Relaxed structures from a DFT study of these cases:
- a layer of atomic O on the Rh(111) surface; 5.3 O atoms/nm²
- subsurface interstitial O under the Rh(111) surface
- inward diffusion of O at the Rh(111) surface
- outward diffusion of O at the Rh(111) surface
- the transition state for diffusion of O into the Rh(111) surface

They can include metastable forms, forms that only their symmetry keeps from distorting, and reference structures, such as a clean host or a free molecule. Many lattices were held, and may come from another functional. Learned potentials proposed many of the starting structures, and made any amorphous part.

A slab (3 O and 54 Rh atoms), relaxed in rev-vdW-DF2 with the first 18 atoms held:
57
Lattice="8.0755 0 0 -4.0377 6.9936 0 0 0 24.5" pbc="T T F"
Rh 1.346 0.777 5.5
Rh 4.038 0.777 5.5
Rh 6.73 0.777 5.5
Rh 0 3.108 5.5
Rh 2.692 3.108 5.5
Rh 5.384 3.108 5.5
Rh -1.346 5.439 5.5
Rh 1.346 5.439 5.5
Rh 4.038 5.439 5.5
Rh 0 0 7.698
Rh 2.692 0 7.698
Rh 5.384 0 7.698
Rh -1.346 2.331 7.698
Rh 1.346 2.331 7.698
Rh 4.038 2.331 7.698
Rh -2.692 4.662 7.698
Rh 0 4.662 7.698
Rh 2.692 4.662 7.698
Rh 0.001 1.554 9.875
Rh 2.692 1.555 9.875
Rh 5.383 1.554 9.875
Rh -1.346 3.886 9.875
Rh 1.345 3.885 9.875
Rh 4.038 3.885 9.875
Rh -2.693 6.216 9.875
Rh 0.001 6.216 9.875
Rh 2.692 6.217 9.875
Rh 1.339 0.781 12.083
Rh 4.045 0.781 12.083
Rh 6.73 0.769 12.083
Rh 0.007 3.112 12.083
Rh 2.692 3.1 12.083
Rh 5.377 3.113 12.083
Rh -1.346 5.431 12.083
Rh 1.339 5.444 12.083
Rh 4.045 5.444 12.083
Rh 2.692 0 14.198
Rh -1.346 2.331 14.198
Rh 2.692 4.662 14.198
Rh 0 0 14.306
Rh 5.384 0 14.306
Rh 1.346 2.331 14.306
Rh 4.038 2.331 14.306
Rh -2.692 4.662 14.306
Rh 0 4.662 14.306
Rh -0.003 1.556 16.474
Rh 2.692 1.551 16.475
Rh 5.386 1.556 16.475
Rh -1.346 3.882 16.475
Rh 1.349 3.887 16.475
Rh 4.034 3.887 16.474
Rh -2.689 6.218 16.475
Rh -0.003 6.218 16.474
Rh 2.692 6.213 16.475
O 2.692 0 17.725
O -1.346 2.331 17.725
O 2.692 4.663 17.725

A slab (3 O and 54 Rh atoms), relaxed in rev-vdW-DF2 with the first 18 atoms held:
57
Lattice="8.0755 0 0 -4.0377 6.9936 0 0 0 24.5" pbc="T T F"
Rh 1.346 0.777 5.5
Rh 4.038 0.777 5.5
Rh 6.73 0.777 5.5
Rh 0 3.108 5.5
Rh 2.692 3.108 5.5
Rh 5.384 3.108 5.5
Rh -1.346 5.439 5.5
Rh 1.346 5.439 5.5
Rh 4.038 5.439 5.5
Rh 0 0 7.698
Rh 2.692 0 7.698
Rh 5.384 0 7.698
Rh -1.346 2.331 7.698
Rh 1.346 2.331 7.698
Rh 4.038 2.331 7.698
Rh -2.692 4.662 7.698
Rh 0 4.662 7.698
Rh 2.692 4.662 7.698
Rh 2.692 1.549 9.876
Rh 0.004 1.557 9.876
Rh 5.379 1.557 9.876
Rh -1.346 3.88 9.876
Rh 1.342 3.888 9.876
Rh 4.042 3.888 9.876
Rh -2.696 6.219 9.876
Rh 0.004 6.219 9.876
Rh 2.692 6.212 9.876
Rh 6.73 0.777 12.045
Rh 2.692 3.108 12.045
Rh -1.346 5.44 12.045
Rh 1.346 0.777 12.103
Rh 4.038 0.777 12.104
Rh 0 3.108 12.104
Rh 5.384 3.108 12.103
Rh 1.346 5.44 12.103
Rh 4.038 5.44 12.104
Rh 2.692 0.01 14.271
Rh -1.346 2.341 14.271
Rh 1.337 2.326 14.271
Rh 4.046 2.326 14.271
Rh 0.009 4.658 14.271
Rh 2.692 4.672 14.271
Rh 5.375 4.658 14.271
Rh -4.029 6.989 14.271
Rh 1.337 6.989 14.271
Rh -0.009 1.549 16.475
Rh 5.393 1.549 16.475
Rh 2.692 1.565 16.476
Rh -1.346 3.896 16.476
Rh 1.355 3.88 16.475
Rh 4.029 3.88 16.475
Rh -2.683 6.212 16.475
Rh -0.009 6.212 16.475
Rh 2.692 6.227 16.476
O 6.73 0.777 17.75
O 2.692 3.109 17.75
O -1.346 5.44 17.75

A slab (3 O and 54 Rh atoms), relaxed in rev-vdW-DF2 with the first 18 atoms held:
57
Lattice="8.0755 0 0 -4.0377 6.9936 0 0 0 24.5" pbc="T T F"
Rh 1.346 0.777 5.5
Rh 4.038 0.777 5.5
Rh 6.73 0.777 5.5
Rh 0 3.108 5.5
Rh 2.692 3.108 5.5
Rh 5.384 3.108 5.5
Rh -1.346 5.439 5.5
Rh 1.346 5.439 5.5
Rh 4.038 5.439 5.5
Rh 0 0 7.698
Rh 2.692 0 7.698
Rh 5.384 0 7.698
Rh -1.346 2.331 7.698
Rh 1.346 2.331 7.698
Rh 4.038 2.331 7.698
Rh -2.692 4.662 7.698
Rh 0 4.662 7.698
Rh 2.692 4.662 7.698
Rh 0.003 1.556 9.876
Rh 2.693 1.553 9.878
Rh 5.379 1.555 9.876
Rh -1.348 3.881 9.873
Rh 1.346 3.887 9.878
Rh 4.037 3.885 9.875
Rh -2.697 6.217 9.873
Rh 0.002 6.218 9.872
Rh 2.691 6.211 9.876
Rh 6.731 0.778 12.045
Rh -1.347 5.439 12.045
Rh 1.345 0.771 12.089
Rh 4.035 0.774 12.097
Rh -0.005 3.111 12.089
Rh 2.694 3.11 12.083
Rh 5.388 3.11 12.098
Rh 1.342 5.439 12.097
Rh 4.042 5.443 12.098
Rh 1.348 2.332 14.235
Rh 1.339 6.99 14.245
Rh 2.699 0.004 14.285
Rh -1.35 2.338 14.284
Rh 4.048 2.32 14.265
Rh 0.007 4.666 14.285
Rh 2.687 4.678 14.265
Rh 5.375 4.657 14.262
Rh -4.033 6.987 14.284
Rh -0.001 1.553 16.391
Rh 2.668 1.576 16.473
Rh 5.415 1.585 16.472
Rh -1.347 3.873 16.479
Rh 1.353 3.854 16.472
Rh 4.025 3.878 16.487
Rh -2.703 6.222 16.479
Rh 2.734 6.228 16.472
Rh 0 6.217 16.564
O 5.486 0.059 17.722
O 2.686 3.105 17.754
O -1.413 5.401 17.763

A slab (3 O and 54 Rh atoms), relaxed in rev-vdW-DF2 with the first 18 atoms held:
57
Lattice="8.0755 0 0 -4.0377 6.9936 0 0 0 24.5" pbc="T T F"
Rh 1.346 0.777 5.5
Rh 4.038 0.777 5.5
Rh 6.73 0.777 5.5
Rh 0 3.108 5.5
Rh 2.692 3.108 5.5
Rh 5.384 3.108 5.5
Rh -1.346 5.439 5.5
Rh 1.346 5.439 5.5
Rh 4.038 5.439 5.5
Rh 0 0 7.698
Rh 2.692 0 7.698
Rh 5.384 0 7.698
Rh -1.346 2.331 7.698
Rh 1.346 2.331 7.698
Rh 4.038 2.331 7.698
Rh -2.692 4.662 7.698
Rh 0 4.662 7.698
Rh 2.692 4.662 7.698
Rh 0 1.56 9.875
Rh 2.696 1.556 9.877
Rh 5.378 1.557 9.875
Rh -1.346 3.881 9.872
Rh 1.348 3.887 9.874
Rh 4.037 3.885 9.874
Rh -2.695 6.214 9.874
Rh 0.004 6.217 9.871
Rh 2.69 6.211 9.875
Rh 6.73 0.774 12.047
Rh -1.341 5.439 12.049
Rh 1.349 0.777 12.055
Rh 4.035 0.768 12.101
Rh -0.001 3.104 12.102
Rh 2.689 3.108 12.091
Rh 5.389 3.11 12.096
Rh 1.343 5.44 12.099
Rh 4.046 5.449 12.099
Rh 4.037 2.325 14.246
Rh 2.694 4.666 14.248
Rh 2.691 -0.001 14.283
Rh -1.345 2.341 14.272
Rh 1.347 2.338 14.276
Rh 0.005 4.66 14.27
Rh 5.378 4.661 14.266
Rh 1.339 6.987 14.273
Rh 4.038 6.989 14.276
Rh -0.033 1.536 16.397
Rh 5.411 1.574 16.405
Rh 2.697 1.552 16.465
Rh -1.363 3.843 16.49
Rh 4.047 3.861 16.478
Rh -2.735 6.232 16.465
Rh 2.734 6.252 16.483
Rh 1.342 3.853 16.589
Rh -0.023 6.27 16.553
O -1.452 5.393 17.726
O 1.416 5.527 17.732
O 2.783 3.039 17.762

A slab (3 O and 54 Rh atoms), relaxed in rev-vdW-DF2 with the first 18 atoms held:
57
Lattice="8.0755 0 0 -4.0377 6.9936 0 0 0 24.5" pbc="T T F"
Rh 1.346 0.777 5.5
Rh 4.038 0.777 5.5
Rh 6.73 0.777 5.5
Rh 0 3.108 5.5
Rh 2.692 3.108 5.5
Rh 5.384 3.108 5.5
Rh -1.346 5.439 5.5
Rh 1.346 5.439 5.5
Rh 4.038 5.439 5.5
Rh 0 0 7.698
Rh 2.692 0 7.698
Rh 5.384 0 7.698
Rh -1.346 2.331 7.698
Rh 1.346 2.331 7.698
Rh 4.038 2.331 7.698
Rh -2.692 4.662 7.698
Rh 0 4.662 7.698
Rh 2.692 4.662 7.698
Rh 0.001 1.557 9.876
Rh 2.696 1.555 9.878
Rh 5.379 1.557 9.851
Rh -1.345 3.878 9.877
Rh 1.347 3.885 9.878
Rh 4.039 3.882 9.878
Rh -2.694 6.218 9.874
Rh 0.006 6.219 9.877
Rh 2.69 6.214 9.877
Rh 6.729 0.778 12.044
Rh -1.348 5.441 12.045
Rh 1.351 0.775 12.084
Rh 4.043 0.775 12.082
Rh -0.002 3.11 12.108
Rh 2.687 3.111 12.095
Rh 5.388 3.105 12.082
Rh 1.343 5.441 12.108
Rh 4.042 5.436 12.084
Rh 7.959 0.068 14.228
Rh 2.803 0.061 14.284
Rh -1.348 2.342 14.291
Rh 1.343 2.336 14.284
Rh 4.036 2.332 14.252
Rh 5.386 4.536 14.284
Rh 0.015 4.653 14.298
Rh 2.686 4.663 14.284
Rh 1.336 6.99 14.291
O -2.717 6.231 15.28
Rh 5.386 1.553 16.42
Rh -0.041 1.55 16.48
Rh 2.69 1.582 16.543
Rh -1.343 3.838 16.532
Rh 1.359 3.878 16.508
Rh 4.013 3.874 16.543
Rh 0.042 6.238 16.532
Rh 2.675 6.254 16.48
Rh -2.857 6.312 17.19
O 2.666 3.123 17.814
O -1.215 5.364 17.822

A slab (3 O and 54 Rh atoms), relaxed in rev-vdW-DF2 with the first 18 atoms held:
57
Lattice="8.0755 0 0 -4.0377 6.9936 0 0 0 24.5" pbc="T T F"
Rh 1.346 0.777 5.5
Rh 4.038 0.777 5.5
Rh 6.73 0.777 5.5
Rh 0 3.108 5.5
Rh 2.692 3.108 5.5
Rh 5.384 3.108 5.5
Rh -1.346 5.439 5.5
Rh 1.346 5.439 5.5
Rh 4.038 5.439 5.5
Rh 0 0 7.698
Rh 2.692 0 7.698
Rh 5.384 0 7.698
Rh -1.346 2.331 7.698
Rh 1.346 2.331 7.698
Rh 4.038 2.331 7.698
Rh -2.692 4.662 7.698
Rh 0 4.662 7.698
Rh 2.692 4.662 7.698
Rh 0.004 1.55 9.875
Rh 2.694 1.555 9.88
Rh 5.38 1.556 9.875
Rh -1.347 3.884 9.867
Rh 1.35 3.883 9.869
Rh 4.038 3.883 9.88
Rh -2.703 6.223 9.883
Rh 0.001 6.218 9.867
Rh 2.697 6.216 9.876
Rh -1.344 5.439 12.041
Rh 1.347 0.771 12.099
Rh 4.04 0.767 12.104
Rh 6.723 0.781 12.064
Rh -0.001 3.088 12.062
Rh 2.689 3.11 12.099
Rh 5.393 3.111 12.104
Rh 4.043 5.441 12.099
Rh 1.363 5.45 12.062
Rh 0.014 4.654 14.114
Rh 2.685 0.006 14.287
Rh -1.341 2.349 14.294
Rh 1.352 2.34 14.3
Rh 4.046 2.327 14.252
Rh 2.687 4.653 14.3
Rh 5.375 4.666 14.287
Rh -4.03 6.989 14.293
Rh 1.333 6.98 14.294
O 0.11 4.599 16.083
Rh -0.02 1.532 16.446
Rh 5.439 1.522 16.437
Rh 2.701 6.245 16.445
Rh 2.696 1.591 16.49
Rh 4.008 3.863 16.489
Rh -2.735 6.241 16.503
Rh -1.558 3.763 16.697
Rh 0 6.461 16.697
Rh 1.518 3.786 17.033
O -1.499 5.528 17.821
O 3.01 2.925 17.954

A slab (3 O and 54 Rh atoms), relaxed in rev-vdW-DF2 with the first 18 atoms held:
57
Lattice="8.0755 0 0 -4.0377 6.9936 0 0 0 24.5" pbc="T T F"
Rh 1.346 0.777 5.5
Rh 4.038 0.777 5.5
Rh 6.73 0.777 5.5
Rh 0 3.108 5.5
Rh 2.692 3.108 5.5
Rh 5.384 3.108 5.5
Rh -1.346 5.439 5.5
Rh 1.346 5.439 5.5
Rh 4.038 5.439 5.5
Rh 0 0 7.698
Rh 2.692 0 7.698
Rh 5.384 0 7.698
Rh -1.346 2.331 7.698
Rh 1.346 2.331 7.698
Rh 4.038 2.331 7.698
Rh -2.692 4.662 7.698
Rh 0 4.662 7.698
Rh 2.692 4.662 7.698
Rh 4.036 3.85 9.844
Rh -2.662 6.236 9.841
Rh 2.659 6.231 9.843
Rh 0.004 1.558 9.898
Rh 2.692 1.555 9.889
Rh 5.378 1.559 9.886
Rh -1.345 3.883 9.895
Rh 1.345 3.884 9.898
Rh 0.004 6.217 9.887
Rh 4.037 5.437 11.816
Rh 1.348 0.769 12.134
Rh 4.041 0.767 12.148
Rh 6.73 0.774 12.079
Rh -0.004 3.108 12.138
Rh 2.692 3.104 12.12
Rh 5.388 3.103 12.138
Rh -1.351 5.435 12.083
Rh 1.342 5.441 12.138
O 4.038 5.424 13.712
Rh 2.702 0.013 14.341
Rh 1.342 2.328 14.327
Rh 4.039 2.324 14.323
Rh -0.005 4.657 14.35
Rh 1.329 6.993 14.348
Rh -1.336 2.336 14.357
Rh 0.015 0.183 14.485
Rh -2.533 4.561 14.513
Rh 2.516 4.567 14.494
Rh 5.41 1.548 16.497
Rh 2.687 6.263 16.542
Rh -0.031 1.574 16.588
Rh 2.695 1.57 16.563
Rh 4.027 3.876 16.639
Rh -2.722 6.246 16.636
Rh 0.024 6.237 16.569
Rh -1.329 3.85 16.678
Rh 1.334 3.869 16.681
O -1.317 5.472 17.843
O 2.693 3.065 17.886

A slab (3 O and 54 Rh atoms), relaxed in rev-vdW-DF2 with the first 18 atoms held:
57
Lattice="8.0755 0 0 -4.0377 6.9936 0 0 0 24.5" pbc="T T F"
Rh 1.346 0.777 5.5
Rh 4.038 0.777 5.5
Rh 6.73 0.777 5.5
Rh 0 3.108 5.5
Rh 2.692 3.108 5.5
Rh 5.384 3.108 5.5
Rh -1.346 5.439 5.5
Rh 1.346 5.439 5.5
Rh 4.038 5.439 5.5
Rh 0 0 7.698
Rh 2.692 0 7.698
Rh 5.384 0 7.698
Rh -1.346 2.331 7.698
Rh 1.346 2.331 7.698
Rh 4.038 2.331 7.698
Rh -2.692 4.662 7.698
Rh 0 4.662 7.698
Rh 2.692 4.662 7.698
Rh 5.378 1.543 9.861
Rh 0.009 1.56 9.89
Rh 2.687 1.556 9.892
Rh -1.344 3.884 9.868
Rh 1.345 3.881 9.892
Rh 4.037 3.885 9.871
Rh -2.692 6.219 9.868
Rh 0.014 6.224 9.859
Rh 2.679 6.217 9.861
Rh 5.375 2.915 12.04
Rh -1.205 5.521 12.007
Rh 3.866 5.529 12.04
Rh 1.342 0.779 12.138
Rh 4.03 0.765 12.141
Rh 6.734 0.779 12.081
Rh 0 3.104 12.138
Rh 2.682 3.103 12.123
Rh 1.331 5.439 12.141
O 5.375 4.657 12.847
Rh 1.346 2.331 14.305
Rh 4.043 2.337 14.335
Rh 2.7 4.664 14.335
Rh 2.691 0.012 14.37
Rh -1.345 2.349 14.352
Rh 0.01 4.655 14.37
Rh -4.022 6.986 14.352
Rh 1.342 6.991 14.353
Rh -2.647 4.688 14.761
Rh -0.012 1.547 16.495
Rh 5.412 1.547 16.482
Rh 2.7 6.245 16.482
Rh 2.686 1.585 16.568
Rh 1.37 3.865 16.568
Rh 0.028 6.233 16.566
Rh 3.993 3.859 16.687
Rh -1.294 3.812 16.751
Rh -2.729 6.298 16.751
O 2.62 3.067 17.905
O -1.282 5.476 17.869

A slab (3 O and 54 Rh atoms), relaxed in rev-vdW-DF2 with the first 18 atoms held:
57
Lattice="8.0755 0 0 -4.0377 6.9936 0 0 0 24.5" pbc="T T F"
Rh 1.346 0.777 5.5
Rh 4.038 0.777 5.5
Rh 6.73 0.777 5.5
Rh 0 3.108 5.5
Rh 2.692 3.108 5.5
Rh 5.384 3.108 5.5
Rh -1.346 5.439 5.5
Rh 1.346 5.439 5.5
Rh 4.038 5.439 5.5
Rh 0 0 7.698
Rh 2.692 0 7.698
Rh 5.384 0 7.698
Rh -1.346 2.331 7.698
Rh 1.346 2.331 7.698
Rh 4.038 2.331 7.698
Rh -2.692 4.662 7.698
Rh 0 4.662 7.698
Rh 2.692 4.662 7.698
Rh -0.003 1.561 9.871
Rh 2.696 1.557 9.873
Rh 5.376 1.559 9.873
Rh -1.349 3.875 9.87
Rh 1.345 3.886 9.881
Rh 4.037 3.88 9.874
Rh -2.695 6.218 9.851
Rh 0.007 6.224 9.87
Rh 2.685 6.215 9.872
Rh 1.342 0.884 12.03
Rh -1.256 5.387 11.993
Rh 3.945 5.389 12.032
Rh 4.055 0.781 12.124
Rh 6.711 0.787 12.067
Rh -0.007 3.106 12.128
Rh 2.696 3.106 12.112
Rh 5.389 3.091 12.124
Rh 1.345 5.446 12.128
O -2.654 6.199 13.257
Rh -1.331 2.337 14.336
Rh 1.35 2.342 14.318
Rh 4.039 2.33 14.316
Rh 2.684 4.653 14.319
Rh 1.348 6.977 14.336
Rh 7.998 0.044 14.434
Rh 0.02 4.651 14.357
Rh 2.805 0.05 14.461
Rh 5.395 4.54 14.459
Rh 5.413 1.537 16.482
Rh -0.018 1.555 16.511
Rh 2.682 6.232 16.512
Rh 2.689 1.575 16.587
Rh -1.331 3.836 16.613
Rh 1.365 3.874 16.589
Rh 4.018 3.877 16.586
Rh -2.724 6.235 16.637
Rh 0.05 6.229 16.614
O -1.329 5.429 17.82
O 2.695 3.107 17.866

A slab (3 O and 54 Rh atoms), relaxed in rev-vdW-DF2 with the first 18 atoms held:
57
Lattice="8.0755 0 0 -4.0377 6.9936 0 0 0 24.5" pbc="T T F"
Rh 1.346 0.777 5.5
Rh 4.038 0.777 5.5
Rh 6.73 0.777 5.5
Rh 0 3.108 5.5
Rh 2.692 3.108 5.5
Rh 5.384 3.108 5.5
Rh -1.346 5.439 5.5
Rh 1.346 5.439 5.5
Rh 4.038 5.439 5.5
Rh 0 0 7.698
Rh 2.692 0 7.698
Rh 5.384 0 7.698
Rh -1.346 2.331 7.698
Rh 1.346 2.331 7.698
Rh 4.038 2.331 7.698
Rh -2.692 4.662 7.698
Rh 0 4.662 7.698
Rh 2.692 4.662 7.698
Rh 2.692 1.517 9.844
Rh 1.313 3.904 9.844
Rh 4.07 3.904 9.844
Rh 0.004 1.557 9.898
Rh 5.379 1.557 9.898
Rh -1.346 3.881 9.886
Rh -2.696 6.219 9.886
Rh 0.003 6.219 9.886
Rh 2.692 6.212 9.898
Rh 2.691 3.108 11.809
Rh 1.343 0.769 12.136
Rh 4.039 0.769 12.136
Rh 6.729 0.777 12.081
Rh -0.008 3.11 12.136
Rh 5.391 3.11 12.136
Rh -1.346 5.44 12.091
Rh 1.34 5.445 12.136
Rh 4.043 5.445 12.136
O 2.691 3.108 13.701
Rh 2.691 0 14.339
Rh -2.692 4.663 14.339
Rh -0.001 4.663 14.339
Rh -1.347 2.334 14.351
Rh -4.037 6.992 14.351
Rh 1.342 6.992 14.351
Rh 1.183 2.238 14.485
Rh 4.199 2.238 14.485
Rh 2.691 4.85 14.485
Rh -0.052 1.524 16.585
Rh 5.434 1.524 16.585
Rh 2.691 1.553 16.635
Rh -1.347 3.856 16.573
Rh 1.344 3.886 16.635
Rh 4.038 3.886 16.635
Rh -2.718 6.231 16.573
Rh 0.025 6.231 16.573
Rh 2.691 6.276 16.585
O -1.347 5.439 17.792
O 2.691 3.108 17.876

A slab (3 O and 54 Rh atoms), relaxed in rev-vdW-DF2 with the first 18 atoms held:
57
Lattice="8.0755 0 0 -4.0377 6.9936 0 0 0 24.5" pbc="T T F"
Rh 1.346 0.777 5.5
Rh 4.038 0.777 5.5
Rh 6.73 0.777 5.5
Rh 0 3.108 5.5
Rh 2.692 3.108 5.5
Rh 5.384 3.108 5.5
Rh -1.346 5.439 5.5
Rh 1.346 5.439 5.5
Rh 4.038 5.439 5.5
Rh 0 0 7.698
Rh 2.692 0 7.698
Rh 5.384 0 7.698
Rh -1.346 2.331 7.698
Rh 1.346 2.331 7.698
Rh 4.038 2.331 7.698
Rh -2.692 4.662 7.698
Rh 0 4.662 7.698
Rh 2.692 4.662 7.698
Rh 0.004 1.557 9.869
Rh 2.7 1.557 9.876
Rh 5.373 1.56 9.887
Rh -1.342 3.882 9.879
Rh 1.346 3.885 9.877
Rh 4.04 3.877 9.876
Rh -2.69 6.216 9.866
Rh 0.005 6.215 9.879
Rh 2.692 6.212 9.869
Rh 6.726 0.779 12.035
Rh 1.367 0.778 12.062
Rh 4.043 0.767 12.111
Rh -0.003 3.105 12.107
Rh 2.695 3.106 12.091
Rh 5.395 3.109 12.111
Rh -1.346 5.439 12.055
Rh 1.348 5.443 12.107
Rh 4.048 5.421 12.061
Rh 8.071 0.002 14.098
Rh -1.343 2.341 14.313
Rh 1.346 2.32 14.259
Rh 4.033 2.334 14.271
Rh -2.697 4.677 14.326
Rh -0.004 4.665 14.27
Rh 2.701 4.668 14.259
Rh -1.361 6.99 14.327
Rh 1.338 6.986 14.313
O -4.023 6.985 16.074
Rh 5.398 1.546 16.436
Rh 2.7 1.573 16.513
Rh -1.368 3.888 16.509
Rh 1.374 3.869 16.455
Rh 4.025 3.869 16.513
Rh -0.013 6.234 16.509
Rh -0.026 1.814 16.649
Rh 2.454 6.109 16.649
Rh -2.549 6.134 16.882
O 2.696 3.106 17.789
O -1.097 5.295 17.904

A slab (3 O and 54 Rh atoms), relaxed in rev-vdW-DF2 with the first 18 atoms held:
57
Lattice="8.0755 0 0 -4.0377 6.9936 0 0 0 24.5" pbc="T T F"
Rh 1.346 0.777 5.5
Rh 4.038 0.777 5.5
Rh 6.73 0.777 5.5
Rh 0 3.108 5.5
Rh 2.692 3.108 5.5
Rh 5.384 3.108 5.5
Rh -1.346 5.439 5.5
Rh 1.346 5.439 5.5
Rh 4.038 5.439 5.5
Rh 0 0 7.698
Rh 2.692 0 7.698
Rh 5.384 0 7.698
Rh -1.346 2.331 7.698
Rh 1.346 2.331 7.698
Rh 4.038 2.331 7.698
Rh -2.692 4.662 7.698
Rh 0 4.662 7.698
Rh 2.692 4.662 7.698
Rh 0.004 1.557 9.884
Rh 2.692 1.555 9.889
Rh 5.38 1.557 9.884
Rh -1.346 3.86 9.851
Rh 1.346 3.885 9.889
Rh 4.037 3.885 9.889
Rh -2.714 6.229 9.851
Rh 0.022 6.229 9.851
Rh 2.692 6.212 9.884
Rh -1.346 5.439 11.857
Rh 1.338 0.78 12.121
Rh 4.046 0.78 12.121
Rh 6.73 0.777 12.082
Rh -0.002 3.1 12.121
Rh 2.692 3.108 12.11
Rh 5.386 3.1 12.121
Rh 1.352 5.445 12.121
Rh 4.032 5.445 12.121
O -1.346 5.439 13.779
Rh -1.346 2.339 14.325
Rh 1.346 2.331 14.308
Rh 4.038 2.331 14.308
Rh 2.692 4.662 14.308
Rh -4.03 6.99 14.325
Rh 1.339 6.989 14.326
Rh 2.692 0.22 14.458
Rh 0.191 4.552 14.457
Rh 5.193 4.552 14.458
Rh -0.027 1.538 16.468
Rh 5.412 1.538 16.468
Rh 2.692 6.248 16.468
Rh 2.692 1.596 16.647
Rh -1.345 3.83 16.613
Rh 1.383 3.864 16.646
Rh 4.002 3.864 16.647
Rh -2.74 6.244 16.613
Rh 0.049 6.244 16.612
O -1.345 5.439 17.785
O 2.692 3.108 17.955

A slab (3 O and 54 Rh atoms), relaxed in rev-vdW-DF2 with the first 18 atoms held:
57
Lattice="8.0755 0 0 -4.0377 6.9936 0 0 0 24.5" pbc="T T F"
Rh 1.346 0.777 5.5
Rh 4.038 0.777 5.5
Rh 6.73 0.777 5.5
Rh 0 3.108 5.5
Rh 2.692 3.108 5.5
Rh 5.384 3.108 5.5
Rh -1.346 5.439 5.5
Rh 1.346 5.439 5.5
Rh 4.038 5.439 5.5
Rh 0 0 7.698
Rh 2.692 0 7.698
Rh 5.384 0 7.698
Rh -1.346 2.331 7.698
Rh 1.346 2.331 7.698
Rh 4.038 2.331 7.698
Rh -2.692 4.662 7.698
Rh 0 4.662 7.698
Rh 2.692 4.662 7.698
Rh 0.003 1.556 9.883
Rh 2.692 1.557 9.875
Rh 5.381 1.556 9.883
Rh -1.346 3.88 9.868
Rh 1.348 3.884 9.875
Rh 4.035 3.884 9.875
Rh -2.697 6.219 9.868
Rh 0.005 6.219 9.868
Rh 2.692 6.213 9.883
Rh -1.346 5.44 12.031
Rh 1.335 0.773 12.082
Rh 4.049 0.773 12.082
Rh 6.73 0.777 12.087
Rh -0.009 3.101 12.082
Rh 2.692 3.108 12.094
Rh 5.393 3.101 12.081
Rh 1.348 5.451 12.082
Rh 4.036 5.451 12.082
Rh 2.692 0.105 14.231
Rh 0.091 4.61 14.232
Rh 5.293 4.61 14.231
Rh -1.345 2.341 14.329
Rh 1.336 2.325 14.277
Rh 4.049 2.325 14.277
Rh 2.692 4.675 14.277
Rh -4.028 6.989 14.329
Rh 1.338 6.989 14.329
O -1.347 5.439 15.343
Rh -0.001 1.554 16.458
Rh 2.692 1.559 16.529
Rh 5.386 1.554 16.459
Rh 1.351 3.883 16.53
Rh 4.035 3.884 16.529
Rh 2.693 6.218 16.458
Rh -1.345 3.695 16.79
Rh -2.857 6.313 16.791
Rh 0.166 6.313 16.79
O 2.693 3.109 17.783
O -1.344 5.44 17.818
